Relaxed structures from a DFT study of the Y vacancy on Al-terminated D019 Al3Y(10-11)

They can include metastable forms and reference structures, such as a clean host or a free molecule. Learned potentials proposed many of the starting structures, and made any amorphous part.

A slab (54 Al and 17 Y atoms), relaxed in r2SCAN with the first 30 atoms held:
71
Lattice="9.4488 -7.1158 0 9.4488 7.1158 0 0 0 25" pbc="T T F"
Al 1.781 -0.346 6.5
Al 4.518 -0.346 6.5
Al 8.08 -0.345 6.5
Al 10.818 -0.346 6.5
Al 14.379 -0.346 6.5
Al 17.117 -0.346 6.5
Y 9.449 -5.206 7.591
Y 6.299 1.909 7.591
Y 12.598 1.91 7.591
Al 3.15 1.727 7.744
Al 9.449 1.727 7.744
Al 15.748 1.727 7.744
Al 3.15 -2.163 8.022
Al 9.449 -2.163 8.022
Al 15.748 -2.163 8.022
Y 6.299 -2.345 8.175
Y 12.598 -2.345 8.175
Y 9.449 4.77 8.175
Al 1.781 -0.09 9.266
Al 4.518 -0.09 9.266
Al 8.08 -0.09 9.266
Al 10.818 -0.09 9.266
Al 14.379 -0.09 9.266
Al 17.117 -0.09 9.266
Al 7.668 -4.528 10.003
Al 11.23 -4.528 10.003
Al 4.518 2.588 10.003
Al 8.08 2.588 10.003
Al 10.818 2.588 10.003
Al 14.379 2.588 10.003
Y 3.126 -2.31 10.997
Y 15.775 -2.266 11.094
Y 9.411 -2.244 11.141
Al 6.268 -2.369 11.197
Al 12.639 -2.38 11.241
Al 9.473 4.757 11.246
Al 9.455 0.796 11.536
Al 15.736 0.757 11.538
Y 6.319 0.668 11.597
Y 9.457 -6.41 11.68
Al 3.155 0.683 11.731
Y 12.591 0.659 11.655
Al 11.258 -4.122 12.694
Al 14.335 2.936 12.734
Al 7.588 -4.191 12.761
Al 4.541 2.853 12.825
Al 8.12 2.941 12.754
Al 10.816 2.934 12.751
Al 14.007 -1.496 13.443
Al 4.741 -1.432 13.353
Al 11.208 -1.451 13.488
Al 7.513 -1.44 13.515
Al 8.093 5.697 13.47
Al 11.077 5.806 13.459
Al 5.886 0.706 14.607
Y 9.381 0.773 14.597
Y 15.63 0.82 14.593
Al 2.191 1.304 14.723
Al 12.542 0.577 14.831
Al 9.132 -6.405 14.864
Al 6.162 -3.238 14.977
Y 9.374 -3.398 15.055
Al 12.575 -3.309 15.112
Y 12.556 3.602 15.13
Y 6.369 3.698 15.094
Al 9.467 3.852 15.085
Al 3.802 -0.574 15.679
Al 13.952 -1.285 16.132
Al 10.765 5.995 16.118
Al 11.168 -1.25 16.185
Al 8.003 5.904 16.203

A slab (54 Al and 17 Y atoms), relaxed in r2SCAN with the first 30 atoms held:
71
Lattice="9.4488 -7.1158 0 9.4488 7.1158 0 0 0 25" pbc="T T F"
Al 1.781 -0.346 6.5
Al 4.518 -0.346 6.5
Al 8.08 -0.345 6.5
Al 10.818 -0.346 6.5
Al 14.379 -0.346 6.5
Al 17.117 -0.346 6.5
Y 9.449 -5.206 7.591
Y 6.299 1.909 7.591
Y 12.598 1.91 7.591
Al 3.15 1.727 7.744
Al 9.449 1.727 7.744
Al 15.748 1.727 7.744
Al 3.15 -2.163 8.022
Al 9.449 -2.163 8.022
Al 15.748 -2.163 8.022
Y 6.299 -2.345 8.175
Y 12.598 -2.345 8.175
Y 9.449 4.77 8.175
Al 1.781 -0.09 9.266
Al 4.518 -0.09 9.266
Al 8.08 -0.09 9.266
Al 10.818 -0.09 9.266
Al 14.379 -0.09 9.266
Al 17.117 -0.09 9.266
Al 7.668 -4.528 10.003
Al 11.23 -4.528 10.003
Al 4.518 2.588 10.003
Al 8.08 2.588 10.003
Al 10.818 2.588 10.003
Al 14.379 2.588 10.003
Y 3.112 -2.269 11.117
Y 9.486 -2.27 11.117
Y 15.748 -2.251 11.097
Al 6.299 -2.398 11.169
Al 12.619 -2.392 11.253
Al 9.429 4.723 11.253
Al 3.156 0.778 11.534
Al 9.443 0.778 11.534
Al 15.748 0.781 11.533
Y 9.464 -6.437 11.647
Y 6.299 0.626 11.628
Y 12.584 0.678 11.647
Al 7.681 -4.191 12.776
Al 11.255 -4.225 12.816
Al 4.579 2.894 12.807
Al 8.02 2.894 12.807
Al 10.793 2.891 12.816
Al 14.366 2.925 12.777
Al 4.905 -1.52 13.377
Al 7.693 -1.52 13.377
Al 13.936 -1.36 13.433
Al 8.111 5.756 13.433
Al 11.252 -1.465 13.507
Al 10.794 5.65 13.508
Y 3.158 0.701 14.619
Y 9.44 0.7 14.619
Y 15.748 0.855 14.562
Al 6.299 1.723 14.572
Al 6.299 4.317 14.744
Al 9.424 -6.398 14.822
Al 12.623 0.718 14.821
Al 6.3 -3.312 15.026
Al 12.687 -3.303 15.101
Al 9.361 3.813 15.101
Y 9.434 -3.346 15.154
Y 12.614 3.77 15.156
Al 6.299 -0.713 15.487
Al 14.146 -1.171 16.142
Al 7.901 5.945 16.142
Al 11.386 -1.246 16.21
Al 10.661 5.871 16.21

A slab (54 Al and 17 Y atoms), relaxed in r2SCAN with the first 30 atoms held:
71
Lattice="9.4488 -7.1158 0 9.4488 7.1158 0 0 0 25" pbc="T T F"
Al 1.781 -0.346 6.5
Al 4.518 -0.346 6.5
Al 8.08 -0.345 6.5
Al 10.818 -0.346 6.5
Al 14.379 -0.346 6.5
Al 17.117 -0.346 6.5
Y 9.449 -5.206 7.591
Y 6.299 1.909 7.591
Y 12.598 1.91 7.591
Al 3.15 1.727 7.744
Al 9.449 1.727 7.744
Al 15.748 1.727 7.744
Al 3.15 -2.163 8.022
Al 9.449 -2.163 8.022
Al 15.748 -2.163 8.022
Y 6.299 -2.345 8.175
Y 12.598 -2.345 8.175
Y 9.449 4.77 8.175
Al 1.781 -0.09 9.266
Al 4.518 -0.09 9.266
Al 8.08 -0.09 9.266
Al 10.818 -0.09 9.266
Al 14.379 -0.09 9.266
Al 17.117 -0.09 9.266
Al 7.668 -4.528 10.003
Al 11.23 -4.528 10.003
Al 4.518 2.588 10.003
Al 8.08 2.588 10.003
Al 10.818 2.588 10.003
Al 14.379 2.588 10.003
Y 15.757 -2.288 11.022
Y 3.097 -2.263 11.103
Al 6.286 -2.385 11.225
Al 12.658 -2.383 11.241
Y 9.493 -2.247 11.17
Al 9.399 4.74 11.244
Al 3.16 0.769 11.535
Al 9.439 0.774 11.516
Y 6.3 0.628 11.559
Al 15.751 0.781 11.555
Y 9.458 -6.418 11.69
Y 12.598 0.671 11.703
Al 7.65 -4.161 12.778
Al 11.314 -4.182 12.81
Al 4.623 2.846 12.836
Al 7.995 2.858 12.761
Al 10.741 2.904 12.754
Al 14.372 2.962 12.761
Al 14.152 -1.489 13.433
Al 4.842 -1.417 13.42
Al 7.93 5.69 13.445
Al 7.627 -1.42 13.466
Al 10.718 5.614 13.484
Al 11.368 -1.529 13.556
Y 2.987 0.746 14.623
Y 9.518 0.711 14.562
Y 15.72 0.948 14.635
Al 6.244 0.869 14.711
Al 9.297 -6.48 14.87
Al 12.716 0.32 14.932
Al 6.397 3.635 14.894
Y 9.463 -3.373 15.119
Y 12.541 3.634 15.091
Al 9.329 3.767 15.069
Al 12.817 -3.281 15.166
Al 6.265 -3.19 15.158
Al 14.528 -1.457 16.144
Al 4.894 -1.115 16.064
Al 7.622 -1.084 16.125
Al 7.774 5.787 16.117
Al 10.628 5.778 16.173

A slab (54 Al and 17 Y atoms), relaxed in r2SCAN with the first 30 atoms held:
71
Lattice="9.4488 -7.1158 0 9.4488 7.1158 0 0 0 25" pbc="T T F"
Al 1.781 -0.346 6.5
Al 4.518 -0.346 6.5
Al 8.08 -0.345 6.5
Al 10.818 -0.346 6.5
Al 14.379 -0.346 6.5
Al 17.117 -0.346 6.5
Y 9.449 -5.206 7.591
Y 6.299 1.909 7.591
Y 12.598 1.91 7.591
Al 3.15 1.727 7.744
Al 9.449 1.727 7.744
Al 15.748 1.727 7.744
Al 3.15 -2.163 8.022
Al 9.449 -2.163 8.022
Al 15.748 -2.163 8.022
Y 6.299 -2.345 8.175
Y 12.598 -2.345 8.175
Y 9.449 4.77 8.175
Al 1.781 -0.09 9.266
Al 4.518 -0.09 9.266
Al 8.08 -0.09 9.266
Al 10.818 -0.09 9.266
Al 14.379 -0.09 9.266
Al 17.117 -0.09 9.266
Al 7.668 -4.528 10.003
Al 11.23 -4.528 10.003
Al 4.518 2.588 10.003
Al 8.08 2.588 10.003
Al 10.818 2.588 10.003
Al 14.379 2.588 10.003
Y 15.748 -2.283 10.993
Y 3.101 -2.259 11.135
Y 9.497 -2.259 11.135
Al 6.299 -2.385 11.21
Al 12.675 -2.391 11.25
Al 9.372 4.725 11.25
Al 3.17 0.785 11.527
Al 9.429 0.785 11.527
Al 15.748 0.781 11.537
Y 6.299 0.637 11.579
Y 9.455 -6.434 11.673
Y 12.592 0.682 11.673
Al 7.66 -4.162 12.768
Al 11.316 -4.216 12.771
Al 10.732 2.9 12.771
Al 14.387 2.954 12.768
Al 4.712 2.876 12.891
Al 7.885 2.876 12.891
Al 14.149 -1.467 13.43
Al 4.917 -1.445 13.432
Al 7.681 -1.445 13.432
Al 7.898 5.649 13.43
Al 11.372 -1.516 13.484
Al 10.676 5.601 13.484
Y 3.021 0.684 14.568
Y 9.578 0.684 14.567
Al 6.3 0.776 14.645
Y 15.748 0.933 14.594
Al 9.296 -6.53 14.836
Al 12.75 0.586 14.836
Y 9.493 -3.407 15.095
Al 12.756 -3.369 15.08
Al 9.291 3.747 15.078
Y 12.554 3.71 15.096
Al 6.299 -3.208 15.175
Al 14.338 -1.363 16.055
Al 4.928 -1.111 16.077
Al 7.672 -1.112 16.077
Al 7.708 5.752 16.055
Al 11.468 -1.356 16.167
Al 10.577 5.76 16.166

A slab (54 Al and 17 Y atoms), relaxed in r2SCAN with the first 30 atoms held:
71
Lattice="9.4488 -7.1158 0 9.4488 7.1158 0 0 0 25" pbc="T T F"
Al 1.781 -0.346 6.5
Al 4.518 -0.346 6.5
Al 8.08 -0.345 6.5
Al 10.818 -0.346 6.5
Al 14.379 -0.346 6.5
Al 17.117 -0.346 6.5
Y 9.449 -5.206 7.591
Y 6.299 1.909 7.591
Y 12.598 1.91 7.591
Al 3.15 1.727 7.744
Al 9.449 1.727 7.744
Al 15.748 1.727 7.744
Al 3.15 -2.163 8.022
Al 9.449 -2.163 8.022
Al 15.748 -2.163 8.022
Y 6.299 -2.345 8.175
Y 12.598 -2.345 8.175
Y 9.449 4.77 8.175
Al 1.781 -0.09 9.266
Al 4.518 -0.09 9.266
Al 8.08 -0.09 9.266
Al 10.818 -0.09 9.266
Al 14.379 -0.09 9.266
Al 17.117 -0.09 9.266
Al 7.668 -4.528 10.003
Al 11.23 -4.528 10.003
Al 4.518 2.588 10.003
Al 8.08 2.588 10.003
Al 10.818 2.588 10.003
Al 14.379 2.588 10.003
Y 3.15 -2.309 10.992
Y 9.441 -2.26 11.126
Y 15.756 -2.26 11.126
Al 6.273 -2.354 11.218
Al 9.475 4.762 11.217
Al 12.598 -2.421 11.296
Al 9.45 0.785 11.541
Al 15.746 0.785 11.541
Y 9.431 -6.415 11.578
Al 3.15 0.699 11.65
Y 6.317 0.701 11.578
Y 12.598 0.674 11.655
Al 10.806 2.943 12.728
Al 14.391 2.944 12.728
Al 7.63 -4.146 12.762
Al 8.118 2.97 12.762
Al 11.22 -4.282 12.901
Al 4.527 2.833 12.901
Al 7.564 -1.375 13.43
Al 4.699 -1.302 13.355
Al 8.184 5.741 13.43
Al 11.048 5.814 13.355
Al 11.201 -1.455 13.479
Al 13.996 -1.455 13.479
Al 9.732 -6.312 14.64
Al 6.017 0.803 14.64
Y 9.416 0.826 14.6
Y 15.781 0.826 14.6
Al 12.598 0.569 14.803
Y 9.286 -3.271 15.146
Al 12.598 -3.341 15.095
Al 6.156 -3.176 15.098
Y 12.598 3.557 15.066
Y 6.462 3.845 15.146
Al 9.592 3.94 15.098
Al 1.741 -1.065 15.97
Al 4.559 -1.065 15.971
Al 7.402 -1.03 16.089
Al 8.346 6.086 16.089
Al 11.224 -1.26 16.153
Al 13.973 -1.26 16.153

A slab (54 Al and 17 Y atoms), relaxed in r2SCAN with the first 30 atoms held:
71
Lattice="9.4488 -7.1158 0 9.4488 7.1158 0 0 0 25" pbc="T T F"
Al 1.781 -0.346 6.5
Al 4.518 -0.346 6.5
Al 8.08 -0.345 6.5
Al 10.818 -0.346 6.5
Al 14.379 -0.346 6.5
Al 17.117 -0.346 6.5
Y 9.449 -5.206 7.591
Y 6.299 1.909 7.591
Y 12.598 1.91 7.591
Al 3.15 1.727 7.744
Al 9.449 1.727 7.744
Al 15.748 1.727 7.744
Al 3.15 -2.163 8.022
Al 9.449 -2.163 8.022
Al 15.748 -2.163 8.022
Y 6.299 -2.345 8.175
Y 12.598 -2.345 8.175
Y 9.449 4.77 8.175
Al 1.781 -0.09 9.266
Al 4.518 -0.09 9.266
Al 8.08 -0.09 9.266
Al 10.818 -0.09 9.266
Al 14.379 -0.09 9.266
Al 17.117 -0.09 9.266
Al 7.668 -4.528 10.003
Al 11.23 -4.528 10.003
Al 4.518 2.588 10.003
Al 8.08 2.588 10.003
Al 10.818 2.588 10.003
Al 14.379 2.588 10.003
Y 3.175 -2.294 11.048
Y 9.424 -2.262 11.041
Y 15.739 -2.265 11.085
Al 12.579 -2.312 11.195
Al 9.479 4.768 11.166
Al 6.291 -2.356 11.253
Al 15.74 0.766 11.542
Al 9.464 0.767 11.553
Y 9.452 -6.423 11.705
Y 6.31 0.709 11.739
Y 12.595 0.687 11.693
Al 3.157 0.68 11.851
Al 11.215 -4.098 12.643
Al 7.606 -4.203 12.725
Al 14.382 2.915 12.749
Al 4.487 3.003 12.675
Al 10.848 2.977 12.749
Al 8.155 2.951 12.758
Al 8.047 5.604 13.333
Al 11.111 -1.481 13.439
Al 10.969 5.689 13.41
Al 7.769 -1.459 13.503
Al 13.934 -1.481 13.484
Al 4.83 -1.425 13.458
Al 1.857 1.094 14.439
Y 15.712 0.718 14.604
Y 9.606 0.904 14.61
Al 4.38 1.126 14.594
Y 9.41 -3.725 15.033
Al 12.604 0.534 14.95
Y 6.334 3.648 15.047
Al 9.521 3.957 15.033
Al 12.55 -3.505 15.064
Al 6.357 -3.348 15.073
Al 6.775 0.609 15.073
Y 12.645 3.617 15.13
Al 9.253 6.814 15.248
Al 11.101 -1.424 16.098
Al 5.097 -1.254 16.12
Al 8.003 -1.363 16.192
Al 13.898 -1.419 16.183

A slab (54 Al and 17 Y atoms), relaxed in r2SCAN with the first 30 atoms held:
71
Lattice="9.4488 -7.1158 0 9.4488 7.1158 0 0 0 25" pbc="T T F"
Al 1.781 -0.346 6.5
Al 4.518 -0.346 6.5
Al 8.08 -0.345 6.5
Al 10.818 -0.346 6.5
Al 14.379 -0.346 6.5
Al 17.117 -0.346 6.5
Y 9.449 -5.206 7.591
Y 6.299 1.909 7.591
Y 12.598 1.91 7.591
Al 3.15 1.727 7.744
Al 9.449 1.727 7.744
Al 15.748 1.727 7.744
Al 3.15 -2.163 8.022
Al 9.449 -2.163 8.022
Al 15.748 -2.163 8.022
Y 6.299 -2.345 8.175
Y 12.598 -2.345 8.175
Y 9.449 4.77 8.175
Al 1.781 -0.09 9.266
Al 4.518 -0.09 9.266
Al 8.08 -0.09 9.266
Al 10.818 -0.09 9.266
Al 14.379 -0.09 9.266
Al 17.117 -0.09 9.266
Al 7.668 -4.528 10.003
Al 11.23 -4.528 10.003
Al 4.518 2.588 10.003
Al 8.08 2.588 10.003
Al 10.818 2.588 10.003
Al 14.379 2.588 10.003
Y 3.17 -2.302 10.992
Y 9.412 -2.262 11.054
Y 15.754 -2.25 11.15
Al 6.279 -2.353 11.229
Al 12.615 -2.371 11.244
Al 9.484 4.775 11.189
Al 15.74 0.79 11.524
Y 6.321 0.698 11.614
Al 9.457 0.781 11.555
Y 9.443 -6.393 11.703
Al 3.152 0.703 11.711
Y 12.595 0.674 11.687
Al 7.59 -4.166 12.726
Al 11.207 -4.089 12.673
Al 14.379 2.957 12.721
Al 8.141 2.978 12.754
Al 10.817 2.986 12.757
Al 4.496 2.833 12.882
Al 7.682 -1.404 13.439
Al 4.708 -1.307 13.413
Al 8.145 5.648 13.441
Al 11.08 5.761 13.366
Al 11.074 -1.454 13.455
Al 13.914 -1.52 13.514
Al 2.394 1.255 14.492
Y 15.689 0.757 14.574
Y 9.431 0.952 14.635
Al 6.244 0.702 14.738
Al 12.513 0.501 14.867
Al 9.363 -6.871 14.996
Y 9.369 -3.615 15.051
Al 6.269 -3.258 15.104
Y 12.66 3.506 15.105
Y 6.423 3.784 15.116
Al 9.665 4.135 15.126
Al 12.525 -3.327 15.155
Al 4.824 -1.155 16.047
Al 2.157 -0.953 15.972
Al 11.028 -1.31 16.132
Al 7.722 -1.199 16.099
Al 13.92 -1.297 16.22

A slab (90 Al and 30 Y atoms), relaxed in r2SCAN with the first 50 atoms held:
120
Lattice="15.7481 7.1158 0 0 14.2316 0 0 0 25" pbc="T T F"
Al 1.369 6.77 6.5
Al 4.93 6.77 6.5
Al 7.668 6.77 6.5
Al 11.23 6.77 6.5
Al 13.967 6.77 6.5
Al 1.781 13.886 6.5
Al 4.518 13.886 6.5
Al 8.08 13.886 6.5
Al 10.818 13.886 6.5
Al 14.379 13.886 6.5
Y 0 1.909 7.591
Y 3.15 9.025 7.591
Y 9.449 9.025 7.591
Y 6.299 16.141 7.591
Y 12.599 16.141 7.591
Al 3.15 1.727 7.744
Al 0 8.843 7.744
Al 6.299 8.843 7.744
Al 12.599 8.843 7.744
Al 9.449 15.959 7.744
Al 0 4.953 8.022
Al 6.299 4.953 8.022
Al 3.15 12.069 8.022
Al 9.449 12.069 8.022
Al 12.599 19.184 8.022
Y 3.15 4.77 8.175
Y 9.449 4.77 8.175
Y 0 11.886 8.175
Y 6.299 11.886 8.175
Y 12.599 11.886 8.175
Al 1.369 7.025 9.266
Al 4.93 7.025 9.266
Al 7.668 7.025 9.266
Al 11.23 7.025 9.266
Al 13.967 7.025 9.266
Al 1.781 14.141 9.266
Al 4.518 14.141 9.266
Al 8.08 14.141 9.266
Al 10.818 14.141 9.266
Al 14.379 14.141 9.266
Al 1.781 2.588 10.003
Al 4.518 2.588 10.003
Al 1.369 9.704 10.003
Al 4.93 9.704 10.003
Al 7.668 9.704 10.003
Al 11.23 9.704 10.003
Al 13.967 9.704 10.003
Al 8.08 16.82 10.003
Al 10.818 16.82 10.003
Al 14.379 16.82 10.003
Y 0 4.846 11.101
Y 6.299 4.846 11.101
Y 3.15 11.962 11.101
Y 9.449 11.962 11.101
Y 12.599 19.078 11.101
Al 3.15 4.746 11.235
Al 9.449 4.746 11.235
Al 0 11.862 11.235
Al 6.299 11.862 11.235
Al 12.599 11.862 11.235
Al 0 7.895 11.531
Al 6.299 7.895 11.531
Al 12.599 7.895 11.531
Al 3.15 15.011 11.531
Al 9.449 15.011 11.531
Y 0 0.687 11.658
Y 3.15 7.802 11.658
Y 9.449 7.802 11.658
Y 6.299 14.918 11.658
Y 12.599 14.918 11.658
Al 1.799 2.929 12.764
Al 4.5 2.929 12.764
Al 1.351 10.045 12.764
Al 4.948 10.045 12.764
Al 7.65 10.045 12.764
Al 11.248 10.045 12.764
Al 13.949 10.045 12.764
Al 8.098 17.161 12.764
Al 10.8 17.161 12.764
Al 14.397 17.161 12.764
Al 1.772 5.662 13.47
Al 4.527 5.662 13.47
Al 8.071 5.662 13.47
Al 10.826 5.662 13.47
Al 1.377 12.778 13.47
Al 4.922 12.778 13.47
Al 7.677 12.778 13.47
Al 11.221 12.778 13.47
Al 13.976 12.778 13.47
Al 14.371 19.894 13.47
Y 0 7.924 14.577
Y 6.299 7.923 14.577
Y 12.599 7.924 14.577
Y 3.15 15.039 14.577
Y 9.449 15.039 14.577
Al 0 0.628 14.814
Al 3.15 7.744 14.814
Al 9.449 7.744 14.814
Al 6.299 14.86 14.814
Al 12.599 14.86 14.814
Y 0 3.667 15.102
Y 6.299 3.667 15.102
Al 3.15 3.848 15.139
Y 3.15 10.783 15.102
Y 9.449 10.783 15.102
Al 0 10.964 15.139
Al 6.299 10.964 15.139
Al 12.599 10.964 15.139
Y 12.599 17.899 15.102
Al 9.449 18.079 15.139
Al 1.737 5.902 16.138
Al 4.562 5.902 16.138
Al 8.036 5.902 16.138
Al 10.862 5.902 16.138
Al 1.413 13.018 16.138
Al 4.886 13.018 16.138
Al 7.712 13.018 16.138
Al 11.185 13.018 16.138
Al 14.011 13.018 16.138
Al 14.335 20.133 16.138

A slab (90 Al and 29 Y atoms), relaxed in r2SCAN with the first 50 atoms held:
119
Lattice="15.7481 7.1158 0 0 14.2316 0 0 0 25" pbc="T T F"
Al 1.369 6.77 6.5
Al 4.93 6.77 6.5
Al 7.668 6.77 6.5
Al 11.23 6.77 6.5
Al 13.967 6.77 6.5
Al 1.781 13.886 6.5
Al 4.518 13.886 6.5
Al 8.08 13.886 6.5
Al 10.818 13.886 6.5
Al 14.379 13.886 6.5
Y 0 1.909 7.591
Y 3.15 9.025 7.591
Y 9.449 9.025 7.591
Y 6.299 16.141 7.591
Y 12.599 16.141 7.591
Al 3.15 1.727 7.744
Al 0 8.843 7.744
Al 6.299 8.843 7.744
Al 12.599 8.843 7.744
Al 9.449 15.959 7.744
Al 0 4.953 8.022
Al 6.299 4.953 8.022
Al 3.15 12.069 8.022
Al 9.449 12.069 8.022
Al 12.599 19.184 8.022
Y 3.15 4.77 8.175
Y 9.449 4.77 8.175
Y 0 11.886 8.175
Y 6.299 11.886 8.175
Y 12.599 11.886 8.175
Al 1.369 7.025 9.266
Al 4.93 7.025 9.266
Al 7.668 7.025 9.266
Al 11.23 7.025 9.266
Al 13.967 7.025 9.266
Al 1.781 14.141 9.266
Al 4.518 14.141 9.266
Al 8.08 14.141 9.266
Al 10.818 14.141 9.266
Al 14.379 14.141 9.266
Al 1.781 2.588 10.003
Al 4.518 2.588 10.003
Al 1.369 9.704 10.003
Al 4.93 9.704 10.003
Al 7.668 9.704 10.003
Al 11.23 9.704 10.003
Al 13.967 9.704 10.003
Al 8.08 16.82 10.003
Al 10.818 16.82 10.003
Al 14.379 16.82 10.003
Y 3.129 11.916 10.996
Y 0.004 4.841 11.09
Y 6.306 4.849 11.09
Y 9.41 11.991 11.138
Y 12.608 19.089 11.117
Al 3.2 4.732 11.246
Al 9.448 4.745 11.238
Al 0.022 11.875 11.241
Al 6.275 11.855 11.198
Al 12.578 11.875 11.234
Al 0.002 7.89 11.534
Al 6.293 7.875 11.545
Al 12.589 7.904 11.526
Al 9.452 15.03 11.536
Y 6.322 14.889 11.586
Y 0.003 0.707 11.677
Y 3.145 7.775 11.668
Y 9.449 7.802 11.665
Al 3.161 14.91 11.725
Y 12.599 14.929 11.651
Al 1.831 2.978 12.685
Al 4.905 10.042 12.744
Al 1.373 10.059 12.746
Al 4.549 2.84 12.83
Al 7.62 10.048 12.768
Al 11.205 10.069 12.774
Al 13.905 10.054 12.755
Al 8.091 17.165 12.761
Al 10.795 17.153 12.775
Al 14.418 17.174 12.764
Al 4.744 12.788 13.348
Al 13.987 12.787 13.431
Al 1.767 5.649 13.473
Al 4.548 5.623 13.482
Al 8.057 5.676 13.475
Al 10.802 5.653 13.473
Al 7.513 12.794 13.512
Al 11.211 12.81 13.484
Al 1.633 12.918 13.463
Al 14.405 19.907 13.469
Y 0.008 7.923 14.569
Y 6.266 7.935 14.608
Y 12.526 7.923 14.569
Al 5.863 14.948 14.586
Y 9.36 15.002 14.605
Al 2.256 1.287 14.7
Al 9.426 7.811 14.84
Al 15.484 7.766 14.848
Al 12.584 14.868 14.795
Al 3.131 7.689 14.858
Y 15.745 10.762 15.043
Al 6.175 10.999 14.983
Y 6.343 3.688 15.12
Al 3.137 3.819 15.145
Y 3.123 10.709 15.129
Y 9.36 10.888 15.098
Al 0.032 10.98 15.082
Al 12.564 10.972 15.12
Y 12.622 17.916 15.086
Al 9.45 18.056 15.138
Al 3.837 13.626 15.694
Al 1.701 5.863 16.148
Al 8.048 5.913 16.137
Al 10.831 5.903 16.131
Al 13.988 13.002 16.096
Al 1.344 13.098 16.132
Al 4.554 5.849 16.167
Al 11.198 13.048 16.174
Al 14.304 20.115 16.202

A slab (90 Al and 29 Y atoms), relaxed in r2SCAN with the first 50 atoms held:
119
Lattice="15.7481 7.1158 0 0 14.2316 0 0 0 25" pbc="T T F"
Al 1.369 6.77 6.5
Al 4.93 6.77 6.5
Al 7.668 6.77 6.5
Al 11.23 6.77 6.5
Al 13.967 6.77 6.5
Al 1.781 13.886 6.5
Al 4.518 13.886 6.5
Al 8.08 13.886 6.5
Al 10.818 13.886 6.5
Al 14.379 13.886 6.5
Y 0 1.909 7.591
Y 3.15 9.025 7.591
Y 9.449 9.025 7.591
Y 6.299 16.141 7.591
Y 12.599 16.141 7.591
Al 3.15 1.727 7.744
Al 0 8.843 7.744
Al 6.299 8.843 7.744
Al 12.599 8.843 7.744
Al 9.449 15.959 7.744
Al 0 4.953 8.022
Al 6.299 4.953 8.022
Al 3.15 12.069 8.022
Al 9.449 12.069 8.022
Al 12.599 19.184 8.022
Y 3.15 4.77 8.175
Y 9.449 4.77 8.175
Y 0 11.886 8.175
Y 6.299 11.886 8.175
Y 12.599 11.886 8.175
Al 1.369 7.025 9.266
Al 4.93 7.025 9.266
Al 7.668 7.025 9.266
Al 11.23 7.025 9.266
Al 13.967 7.025 9.266
Al 1.781 14.141 9.266
Al 4.518 14.141 9.266
Al 8.08 14.141 9.266
Al 10.818 14.141 9.266
Al 14.379 14.141 9.266
Al 1.781 2.588 10.003
Al 4.518 2.588 10.003
Al 1.369 9.704 10.003
Al 4.93 9.704 10.003
Al 7.668 9.704 10.003
Al 11.23 9.704 10.003
Al 13.967 9.704 10.003
Al 8.08 16.82 10.003
Al 10.818 16.82 10.003
Al 14.379 16.82 10.003
Y 0.033 4.831 11.112
Y 6.299 4.883 11.122
Y 3.127 11.964 11.093
Y 9.471 11.964 11.093
Y 12.566 19.062 11.112
Al 3.165 4.737 11.239
Al 9.434 4.737 11.24
Al 6.299 11.845 11.151
Al 12.619 11.846 11.255
Al 15.727 18.962 11.255
Al 6.299 7.907 11.518
Al 3.154 15.005 11.524
Al 9.445 15.005 11.524
Y 3.138 7.805 11.647
Y 9.46 7.804 11.646
Al 12.602 7.893 11.551
Y 6.299 14.865 11.62
Al 15.745 15.009 11.551
Y 0.001 0.675 11.657
Y 12.598 14.906 11.657
Al 1.833 2.893 12.79
Al 4.586 2.904 12.792
Al 1.365 10.043 12.799
Al 4.917 10.045 12.762
Al 7.682 10.044 12.761
Al 11.233 10.042 12.799
Al 13.959 10.033 12.8
Al 8.013 17.135 12.792
Al 10.765 17.124 12.79
Al 14.388 17.149 12.8
Al 4.916 12.716 13.348
Al 7.683 12.715 13.347
Al 1.777 5.65 13.484
Al 10.821 5.649 13.484
Al 4.447 5.763 13.455
Al 8.151 5.762 13.455
Al 1.349 12.782 13.489
Al 11.25 12.782 13.489
Al 14.027 12.778 13.461
Al 14.32 19.894 13.461
Y 6.3 7.966 14.535
Y 0.051 7.895 14.631
Y 12.548 7.894 14.632
Y 3.198 14.947 14.59
Y 9.4 14.946 14.59
Al 6.299 15.968 14.555
Al 6.298 4.342 14.709
Al 3.196 7.844 14.836
Al 9.402 7.843 14.835
Al 15.734 7.762 14.79
Al 12.613 14.879 14.79
Al 6.299 10.919 14.994
Y 0.045 3.688 15.132
Al 3.266 3.825 15.108
Y 3.195 10.913 15.143
Y 9.404 10.912 15.142
Al -0.001 10.956 15.129
Al 12.6 10.955 15.129
Y 12.554 17.92 15.133
Al 9.332 18.055 15.108
Al 6.301 13.519 15.458
Al 13.985 13.006 16.127
Al 14.362 20.122 16.128
Al 1.919 5.856 16.156
Al 10.678 5.855 16.157
Al 4.721 5.961 16.156
Al 7.876 5.96 16.156
Al 1.351 13.061 16.185
Al 11.248 13.061 16.184
